Relaxed structures from a DFT study of interstitial C at the asymmetric 35.4° grain boundary (1 -4 1)/(-11 -4 5) (Σ27) in fcc Cu

They can include metastable forms and reference structures, such as a clean host or a free molecule. Learned potentials proposed many of the starting structures, and made any amorphous part.

The clean boundary (Cu228), relaxed in r2SCAN:
228
Lattice="7.5851 0 0 2.5284 10.727 0 1.3973 -2.8262 32.6197" pbc="T T T"
Cu 3.793 0 0
Cu 6.313 0.003 0.005
Cu 2.519 6.564 0.445
Cu 7.57 6.561 0.438
Cu 5.045 6.566 0.451
Cu 1.301 2.372 0.823
Cu 3.813 2.366 0.812
Cu 6.346 2.372 0.823
Cu 2.499 8.936 1.3
Cu 5.026 8.943 1.314
Cu 7.562 8.946 1.302
Cu 3.8 4.744 1.652
Cu 1.272 4.753 1.655
Cu 6.336 4.754 1.657
Cu 2.554 0.569 2.13
Cu 5.063 0.577 2.091
Cu 7.632 0.57 2.069
Cu 8.811 7.152 2.533
Cu 3.775 7.137 2.572
Cu 6.314 7.166 2.563
Cu 5.055 2.953 2.922
Cu 7.639 2.981 2.917
Cu 2.577 2.93 2.967
Cu 3.711 9.511 3.449
Cu 6.308 9.52 3.442
Cu 8.796 9.532 3.475
Cu 2.515 5.269 3.73
Cu 5.087 5.341 3.715
Cu 7.596 5.375 3.781
Cu 6.432 1.166 4.062
Cu 1.329 1.169 4.223
Cu 3.9 1.131 4.256
Cu 2.395 7.682 4.602
Cu 5.073 7.752 4.697
Cu 7.546 7.737 4.773
Cu 6.295 3.622 4.925
Cu 1.261 3.492 5.072
Cu 3.799 3.44 5.212
Cu 4.956 10.096 5.481
Cu 3.837 5.923 5.629
Cu 7.459 -0.411 5.739
Cu 7.51 10.035 5.739
Cu 8.878 5.738 5.873
Cu 6.403 5.958 6.01
Cu 5.705 1.645 6.18
Cu 3.385 1.266 6.646
Cu 1.043 1.672 6.625
Cu 3.478 8.285 6.575
Cu 7.134 3.53 7.118
Cu 6.002 8.571 7.136
Cu 8.324 7.714 7.198
Cu 4.843 4.55 7.289
Cu 2.471 3.627 7.473
Cu 2.83 6.152 7.675
Cu 1.633 -0.419 7.784
Cu 6.938 0.865 8.057
Cu 4.734 -0.189 8.347
Cu 4.878 2.364 8.252
Cu 8.248 5.294 8.294
Cu 6.128 6.47 8.414
Cu 9.611 9.254 8.587
Cu 4.165 7.909 8.776
Cu 2.754 1.438 8.99
Cu 8.29 2.762 9.116
Cu 6.213 4.149 9.361
Cu 4.124 5.501 9.539
Cu 7.396 8.311 9.516
Cu 9.506 7.012 9.658
Cu 5.396 9.726 9.83
Cu 0.732 0.358 10.008
Cu 6.199 1.766 10.198
Cu 4.042 3.183 10.332
Cu 1.958 4.56 10.324
Cu 7.439 5.958 10.573
Cu 6.138 -0.642 10.795
Cu 5.385 7.324 10.759
Cu 3.234 8.749 10.868
Cu 4.081 0.778 11.023
Cu 1.959 2.175 11.251
Cu 7.474 3.556 11.416
Cu 5.357 4.941 11.6
Cu 3.221 6.351 11.691
Cu 8.672 7.762 11.82
Cu 6.616 9.123 11.923
Cu 1.997 -0.219 12.09
Cu 7.452 1.145 12.231
Cu 5.34 2.561 12.388
Cu 3.206 3.972 12.519
Cu 8.705 5.353 12.654
Cu 6.608 6.738 12.841
Cu 4.498 8.132 12.958
Cu 9.96 9.521 13.056
Cu 5.335 0.167 13.153
Cu 3.24 1.568 13.331
Cu 8.71 2.952 13.508
Cu 6.611 4.346 13.668
Cu 4.486 5.75 13.804
Cu 9.958 7.143 13.924
Cu 7.858 8.53 14.068
Cu 3.24 -0.818 14.195
Cu 1.134 0.565 14.328
Cu 6.603 1.953 14.472
Cu 4.489 3.359 14.616
Cu 2.376 4.753 14.769
Cu 7.863 6.14 14.928
Cu 5.754 7.532 15.069
Cu 3.647 8.92 15.187
Cu 6.599 -0.421 15.305
Cu 4.497 0.966 15.437
Cu 2.391 2.356 15.593
Cu 7.867 3.747 15.759
Cu 5.754 5.146 15.903
Cu 3.639 6.543 16.042
Cu 9.12 7.929 16.178
Cu 4.491 -1.413 16.31
Cu 2.391 -0.028 16.442
Cu 7.872 1.358 16.578
Cu 5.757 2.755 16.716
Cu 3.644 4.153 16.861
Cu 9.12 5.544 17.027
Cu 7.013 6.935 17.182
Cu 4.912 8.322 17.315
Cu 7.864 -1.019 17.433
Cu 5.756 0.369 17.551
Cu 3.648 1.761 17.691
Cu 9.135 3.148 17.85
Cu 7.021 4.541 18.004
Cu 4.908 5.947 18.148
Cu 10.377 7.336 18.291
Cu 8.271 8.718 18.425
Cu 3.653 -0.629 18.551
Cu 1.553 0.758 18.696
Cu 7.025 2.151 18.816
Cu 4.9 3.555 18.952
Cu 2.801 4.948 19.111
Cu 8.271 6.332 19.288
Cu 6.176 7.733 19.467
Cu 1.551 -1.62 19.564
Cu 7.013 -0.231 19.662
Cu 4.903 1.163 19.778
Cu 2.806 2.548 19.965
Cu 8.305 3.928 20.1
Cu 6.17 5.34 20.232
Cu 4.059 6.756 20.389
Cu 9.513 8.12 20.53
Cu 4.895 -1.222 20.696
Cu 2.838 0.138 20.8
Cu 8.29 1.55 20.928
Cu 6.154 2.96 21.019
Cu 4.037 4.345 21.203
Cu 9.552 5.725 21.369
Cu 7.43 7.123 21.597
Cu 8.277 -0.848 21.751
Cu 5.372 8.543 21.825
Cu 6.126 0.577 21.861
Cu 4.072 1.943 22.046
Cu 9.553 3.34 22.296
Cu 7.468 4.718 22.288
Cu 5.312 6.135 22.422
Cu 10.779 7.543 22.612
Cu 6.115 -1.825 22.789
Cu 2.005 0.889 22.962
Cu 4.115 -0.41 23.104
Cu 7.387 2.4 23.081
Cu 5.298 3.751 23.259
Cu 3.22 5.138 23.503
Cu 8.757 6.462 23.63
Cu 7.346 -0.008 23.844
Cu 1.899 -1.353 24.032
Cu 5.383 1.43 24.206
Cu 3.263 2.607 24.325
Cu 6.777 8.09 24.273
Cu 6.633 5.537 24.368
Cu 4.573 7.036 24.563
Cu 9.878 8.32 24.835
Cu 8.681 1.748 24.945
Cu 9.039 4.273 25.147
Cu 6.667 3.351 25.331
Cu 3.187 0.187 25.422
Cu 5.508 -0.67 25.484
Cu 4.377 4.37 25.502
Cu 8.033 -0.384 26.045
Cu 10.468 6.229 25.995
Cu 8.126 6.635 25.974
Cu 5.806 6.255 26.44
Cu 5.108 1.943 26.61
Cu 2.632 2.163 26.746
Cu 4.001 -2.134 26.88
Cu 4.052 8.312 26.881
Cu 7.673 1.977 26.99
Cu 6.555 -2.195 27.138
Cu 7.712 4.46 27.408
Cu 10.25 4.408 27.547
Cu 5.216 4.279 27.695
Cu 3.965 0.164 27.847
Cu 6.438 0.149 27.922
Cu 9.116 0.218 28.017
Cu 10.182 6.732 28.397
Cu 7.611 6.769 28.363
Cu 5.079 6.735 28.557
Cu 3.915 2.526 28.838
Cu 6.424 2.56 28.905
Cu 8.996 2.632 28.889
Cu 2.715 -1.631 29.145
Cu 5.203 -1.619 29.178
Cu 7.8 -1.61 29.171
Cu 3.872 4.92 29.703
Cu 6.456 4.948 29.698
Cu 8.934 4.971 29.653
Cu 7.736 0.763 30.048
Cu 2.7 0.749 30.087
Cu 5.197 0.735 30.056
Cu 6.447 7.324 30.528
Cu 8.957 7.332 30.49
Cu 3.879 7.331 30.55
Cu 5.175 3.147 30.962
Cu 10.239 3.147 30.965
Cu 7.71 3.156 30.967
Cu 3.949 -1.046 31.318
Cu 6.484 -1.042 31.306
Cu 9.011 -1.035 31.32
Cu 5.165 5.529 31.797
Cu 7.698 5.535 31.808
Cu 10.21 5.529 31.797
Cu 3.941 1.34 32.181
Cu 6.466 1.335 32.168
Cu 8.992 1.336 32.175
Cu 5.198 7.898 32.615
